Relaxed structures from a DFT study of these cases, among others:
- a bilayer of WSSe (Se-W-S from the bottom) on MoSe2 in AbA BaB stacking; sites lettered from the bottom, anions in capitals, strained to a common lattice
- a bilayer of WSSe (Se-W-S from the bottom) on MoSe2 in AbA CbC stacking; sites lettered from the bottom, anions in capitals, strained to a common lattice
- a bilayer of WSSe (Se-W-S from the bottom) on MoSe2 midway between AbA BaB and AbA CbC stacking; sites lettered from the bottom, anions in capitals, strained to a common lattice
- a bilayer of WSSe (Se-W-S from the bottom) on MoSe2 in AbA AcA stacking; sites lettered from the bottom, anions in capitals, strained to a common lattice
- a bilayer of WSSe (Se-W-S from the bottom) on MoSe2 sliding from AbA BaB to AbA CbC stacking; sites lettered from the bottom, anions in capitals, strained to a common lattice
- a bilayer of WSSe (Se-W-S from the bottom) on MoSe2 with its upper layer shifted 1/6 of the cell's long diagonal from AbA AcA stacking; sites lettered from the bottom, anions in capitals, strained to a common lattice
- a bilayer of WSSe (Se-W-S from the bottom) on MoSe2 with its upper layer shifted 5/12 of the cell's long diagonal from AbA AcA stacking; sites lettered from the bottom, anions in capitals, strained to a common lattice
- a bilayer of WSSe (Se-W-S from the bottom) on MoSe2 with its upper layer shifted 7/12 of the cell's long diagonal from AbA AcA stacking; sites lettered from the bottom, anions in capitals, strained to a common lattice

They can include metastable forms, forms that only their symmetry keeps from distorting, and reference structures, such as a clean host or a free molecule. Many lattices were held, and may come from another functional.

A free-standing sheet (1 Mo, 1 S, 3 Se and 1 W atoms), relaxed in r2SCAN+rVV10:
6
Lattice="2.8291 -1.6334 0 2.8291 1.6334 0 0 0 24" pbc="T T F"
Se 0 0 6.796
Mo 1.886 0 8.469
Se 0 0 10.143
Se 0 0 13.992
W 3.772 0 15.683
S 0 0 17.204

A free-standing sheet (1 Mo, 1 S, 3 Se and 1 W atoms), relaxed in r2SCAN+rVV10 with the layers' lateral shift held:
6
Lattice="2.8291 -1.6334 0 2.8291 1.6334 0 0 0 24" pbc="T T F"
Se 0.002 0 6.912
Mo 1.886 0 8.585
Se 5.656 0 10.259
Se 0.945 0 13.876
W 4.715 0 15.567
S 0.941 0 17.088

A free-standing sheet (1 Mo, 1 S, 3 Se and 1 W atoms), relaxed in r2SCAN+rVV10:
6
Lattice="2.8291 -1.6334 0 2.8291 1.6334 0 0 0 24" pbc="T T F"
Se 0 0 7.079
Mo 1.886 0 8.752
Se 0 0 10.426
Se 1.886 0 13.708
W 0 0 15.399
S 1.886 0 16.921

A free-standing sheet (1 Mo, 1 S, 3 Se and 1 W atoms), relaxed in r2SCAN+rVV10 with the layers' lateral shift held:
6
Lattice="2.8291 -1.6334 0 2.8291 1.6334 0 0 0 24" pbc="T T F"
Se 5.657 0 7.05
Mo 1.886 0 8.723
Se 0.001 0 10.397
Se 2.356 0 13.737
W 0.471 0 15.428
S 2.359 0 16.95

A free-standing sheet (1 Mo, 1 S, 3 Se and 1 W atoms), relaxed in r2SCAN+rVV10 with the layers' lateral shift held:
6
Lattice="2.8291 -1.6334 0 2.8291 1.6334 0 0 0 24" pbc="T T F"
Se 5.657 0 7.01
Mo 1.886 0 8.682
Se 0.001 0 10.356
Se 2.829 0 13.778
W 0.943 0 15.469
S 2.83 0 16.99

A free-standing sheet (1 Mo, 1 S, 3 Se and 1 W atoms), relaxed in r2SCAN+rVV10 with the layers' lateral shift held:
6
Lattice="2.8291 -1.6334 0 2.8291 1.6334 0 0 0 24" pbc="T T F"
Se 0 0 7.008
Mo 1.886 0 8.681
Se 0 0 10.354
Se 3.301 0 13.78
W 1.414 0 15.47
S 3.3 0 16.992

A free-standing sheet (1 Mo, 1 S, 3 Se and 1 W atoms), relaxed in r2SCAN+rVV10:
6
Lattice="2.8291 -1.6334 0 2.8291 1.6334 0 0 0 24" pbc="T T F"
Se 0 0 7.023
Mo 1.886 0 8.697
Se 0 0 10.37
Se 3.772 0 13.765
W 1.886 0 15.455
S 3.772 0 16.976

A free-standing sheet (1 Mo, 1 S, 3 Se and 1 W atoms), relaxed in r2SCAN+rVV10 with the layers' lateral shift held:
6
Lattice="2.8291 -1.6334 0 2.8291 1.6334 0 0 0 24" pbc="T T F"
Se 5.656 0 6.898
Mo 1.886 0 8.571
Se 0.002 0 10.245
Se 4.713 0 13.89
W 2.829 0 15.58
S 4.717 0 17.102

A free-standing sheet (1 Mo, 1 S, 3 Se and 1 W atoms), relaxed in rev-vdW-DF2:
6
Lattice="2.8245 -1.6307 0 2.8245 1.6307 0 0 0 24" pbc="T T F"
Se 0 0 6.805
Mo 1.883 0 8.494
Se 0 0 10.186
Se 0 0 13.949
W 3.766 0 15.661
S 0 0 17.195

A free-standing sheet (1 Mo, 1 S, 3 Se and 1 W atoms), relaxed in rev-vdW-DF2 with the layers' lateral shift held:
6
Lattice="2.8245 -1.6307 0 2.8245 1.6307 0 0 0 24" pbc="T T F"
Se 0.003 0 6.919
Mo 1.883 0 8.609
Se 5.646 0 10.301
Se 0.944 0 13.834
W 4.707 0 15.546
S 0.939 0 17.081

A free-standing sheet (1 Mo, 1 S, 3 Se and 1 W atoms), relaxed in rev-vdW-DF2:
6
Lattice="2.8245 -1.6307 0 2.8245 1.6307 0 0 0 24" pbc="T T F"
Se 0 0 7.094
Mo 1.883 0 8.784
Se 0 0 10.476
Se 1.883 0 13.659
W 0 0 15.372
S 1.883 0 16.906

A free-standing sheet (1 Mo, 1 S, 3 Se and 1 W atoms), relaxed in rev-vdW-DF2 with the layers' lateral shift held:
6
Lattice="2.8245 -1.6307 0 2.8245 1.6307 0 0 0 24" pbc="T T F"
Se 5.647 0 7.058
Mo 1.883 0 8.748
Se 0.002 0 10.44
Se 2.352 0 13.695
W 0.471 0 15.407
S 2.355 0 16.942

A free-standing sheet (1 Mo, 1 S, 3 Se and 1 W atoms), relaxed in rev-vdW-DF2 with the layers' lateral shift held:
6
Lattice="2.8245 -1.6307 0 2.8245 1.6307 0 0 0 24" pbc="T T F"
Se 5.648 0 7.015
Mo 1.883 0 8.705
Se 0.001 0 10.397
Se 2.824 0 13.739
W 0.941 0 15.45
S 2.825 0 16.985

A free-standing sheet (1 Mo, 1 S, 3 Se and 1 W atoms), relaxed in rev-vdW-DF2 with the layers' lateral shift held:
6
Lattice="2.8245 -1.6307 0 2.8245 1.6307 0 0 0 24" pbc="T T F"
Se 0 0 7.014
Mo 1.883 0 8.704
Se 0 0 10.396
Se 3.296 0 13.74
W 1.412 0 15.451
S 3.295 0 16.986

A free-standing sheet (1 Mo, 1 S, 3 Se and 1 W atoms), relaxed in rev-vdW-DF2:
6
Lattice="2.8245 -1.6307 0 2.8245 1.6307 0 0 0 24" pbc="T T F"
Se 0 0 7.03
Mo 1.883 0 8.72
Se 0 0 10.411
Se 3.766 0 13.724
W 1.883 0 15.435
S 3.766 0 16.97

A free-standing sheet (1 Mo, 1 S, 3 Se and 1 W atoms), relaxed in rev-vdW-DF2 with the layers' lateral shift held:
6
Lattice="2.8245 -1.6307 0 2.8245 1.6307 0 0 0 24" pbc="T T F"
Se 5.647 0 6.9
Mo 1.883 0 8.59
Se 0.002 0 10.282
Se 4.706 0 13.853
W 2.825 0 15.565
S 4.709 0 17.1

A free-standing sheet (1 Mo, 1 S, 3 Se and 1 W atoms), relaxed in optB86b-vdW:
6
Lattice="2.8224 -1.6295 0 2.8224 1.6295 0 0 0 24" pbc="T T F"
Se 0 0 6.801
Mo 1.882 0 8.491
Se 0 0 10.183
Se 0 0 13.952
W 3.763 0 15.664
S 0 0 17.199

A free-standing sheet (1 Mo, 1 S, 3 Se and 1 W atoms), relaxed in optB86b-vdW with the layers' lateral shift held:
6
Lattice="2.8224 -1.6295 0 2.8224 1.6295 0 0 0 24" pbc="T T F"
Se 0.003 0 6.913
Mo 1.882 0 8.603
Se 5.642 0 10.296
Se 0.943 0 13.839
W 4.704 0 15.552
S 0.938 0 17.087

A free-standing sheet (1 Mo, 1 S, 3 Se and 1 W atoms), relaxed in optB86b-vdW:
6
Lattice="2.8224 -1.6295 0 2.8224 1.6295 0 0 0 24" pbc="T T F"
Se 0 0 7.087
Mo 1.882 0 8.777
Se 0 0 10.47
Se 1.882 0 13.665
W 0 0 15.378
S 1.882 0 16.913

A free-standing sheet (1 Mo, 1 S, 3 Se and 1 W atoms), relaxed in optB86b-vdW with the layers' lateral shift held:
6
Lattice="2.8224 -1.6295 0 2.8224 1.6295 0 0 0 24" pbc="T T F"
Se 5.643 0 7.052
Mo 1.882 0 8.742
Se 0.002 0 10.435
Se 2.351 0 13.7
W 0.47 0 15.413
S 2.353 0 16.948

A free-standing sheet (1 Mo, 1 S, 3 Se and 1 W atoms), relaxed in optB86b-vdW with the layers' lateral shift held:
6
Lattice="2.8224 -1.6295 0 2.8224 1.6295 0 0 0 24" pbc="T T F"
Se 5.644 0 7.006
Mo 1.882 0 8.697
Se 0.001 0 10.389
Se 2.822 0 13.746
W 0.941 0 15.458
S 2.823 0 16.994

A free-standing sheet (1 Mo, 1 S, 3 Se and 1 W atoms), relaxed in optB86b-vdW with the layers' lateral shift held:
6
Lattice="2.8224 -1.6295 0 2.8224 1.6295 0 0 0 24" pbc="T T F"
Se 0 0 7.006
Mo 1.882 0 8.696
Se 0 0 10.388
Se 3.293 0 13.747
W 1.411 0 15.459
S 3.293 0 16.994

A free-standing sheet (1 Mo, 1 S, 3 Se and 1 W atoms), relaxed in optB86b-vdW:
6
Lattice="2.8224 -1.6295 0 2.8224 1.6295 0 0 0 24" pbc="T T F"
Se 0 0 7.022
Mo 1.882 0 8.713
Se 0 0 10.404
Se 3.763 0 13.731
W 1.882 0 15.442
S 3.763 0 16.978

A free-standing sheet (1 Mo, 1 S, 3 Se and 1 W atoms), relaxed in optB86b-vdW with the layers' lateral shift held:
6
Lattice="2.8224 -1.6295 0 2.8224 1.6295 0 0 0 24" pbc="T T F"
Se 5.643 0 6.895
Mo 1.881 0 8.585
Se 0.002 0 10.278
Se 4.702 0 13.857
W 2.823 0 15.569
S 4.706 0 17.105

A free-standing sheet (1 Mo, 1 S, 3 Se and 1 W atoms), relaxed in LDA:
6
Lattice="2.7848 -1.6078 0 2.7848 1.6078 0 0 0 24" pbc="T T F"
Se 0 0 6.834
Mo 1.857 0 8.507
Se 0 0 10.181
Se 0 0 13.948
W 3.713 0 15.644
S 0 0 17.166

A free-standing sheet (1 Mo, 1 S, 3 Se and 1 W atoms), relaxed in LDA with the layers' lateral shift held:
6
Lattice="2.7848 -1.6078 0 2.7848 1.6078 0 0 0 24" pbc="T T F"
Se 0.002 0 6.969
Mo 1.856 0 8.642
Se 5.568 0 10.316
Se 0.93 0 13.813
W 4.642 0 15.51
S 0.926 0 17.031

A free-standing sheet (1 Mo, 1 S, 3 Se and 1 W atoms), relaxed in LDA:
6
Lattice="2.7848 -1.6078 0 2.7848 1.6078 0 0 0 24" pbc="T T F"
Se 0 0 7.182
Mo 1.857 0 8.854
Se 0 0 10.53
Se 1.857 0 13.599
W 0 0 15.297
S 1.857 0 16.818

A free-standing sheet (1 Mo, 1 S, 3 Se and 1 W atoms), relaxed in LDA with the layers' lateral shift held:
6
Lattice="2.7848 -1.6078 0 2.7848 1.6078 0 0 0 24" pbc="T T F"
Se 5.568 0 7.14
Mo 1.857 0 8.813
Se 0.002 0 10.488
Se 2.319 0 13.641
W 0.464 0 15.339
S 2.323 0 16.86

A free-standing sheet (1 Mo, 1 S, 3 Se and 1 W atoms), relaxed in LDA with the layers' lateral shift held:
6
Lattice="2.7848 -1.6078 0 2.7848 1.6078 0 0 0 24" pbc="T T F"
Se 5.568 0 7.082
Mo 1.857 0 8.754
Se 0.001 0 10.429
Se 2.784 0 13.7
W 0.928 0 15.397
S 2.786 0 16.918

A free-standing sheet (1 Mo, 1 S, 3 Se and 1 W atoms), relaxed in LDA with the layers' lateral shift held:
6
Lattice="2.7848 -1.6078 0 2.7848 1.6078 0 0 0 24" pbc="T T F"
Se 0 0 7.07
Mo 1.857 0 8.743
Se 0 0 10.417
Se 3.249 0 13.712
W 1.392 0 15.408
S 3.249 0 16.93

A free-standing sheet (1 Mo, 1 S, 3 Se and 1 W atoms), relaxed in LDA:
6
Lattice="2.7848 -1.6078 0 2.7848 1.6078 0 0 0 24" pbc="T T F"
Se 0 0 7.086
Mo 1.857 0 8.76
Se 0 0 10.434
Se 3.713 0 13.696
W 1.857 0 15.392
S 3.713 0 16.914

A free-standing sheet (1 Mo, 1 S, 3 Se and 1 W atoms), relaxed in LDA with the layers' lateral shift held:
6
Lattice="2.7848 -1.6078 0 2.7848 1.6078 0 0 0 24" pbc="T T F"
Se 5.569 0 6.942
Mo 1.857 0 8.614
Se 0.001 0 10.288
Se 4.641 0 13.841
W 2.785 0 15.537
S 4.642 0 17.058

A free-standing sheet (1 Mo, 1 S, 3 Se and 1 W atoms), relaxed in r2SCAN+rVV10 with the layers' lateral shift held:
6
Lattice="2.8291 -1.6334 0 2.8291 1.6334 0 0 0 24" pbc="T T F"
Se 2.829 1.63 6.965
Mo 1.886 0 8.638
Se 2.83 -1.63 10.312
Se 2.829 0.405 13.822
W 0.943 0.409 15.513
S 2.83 0.411 17.035
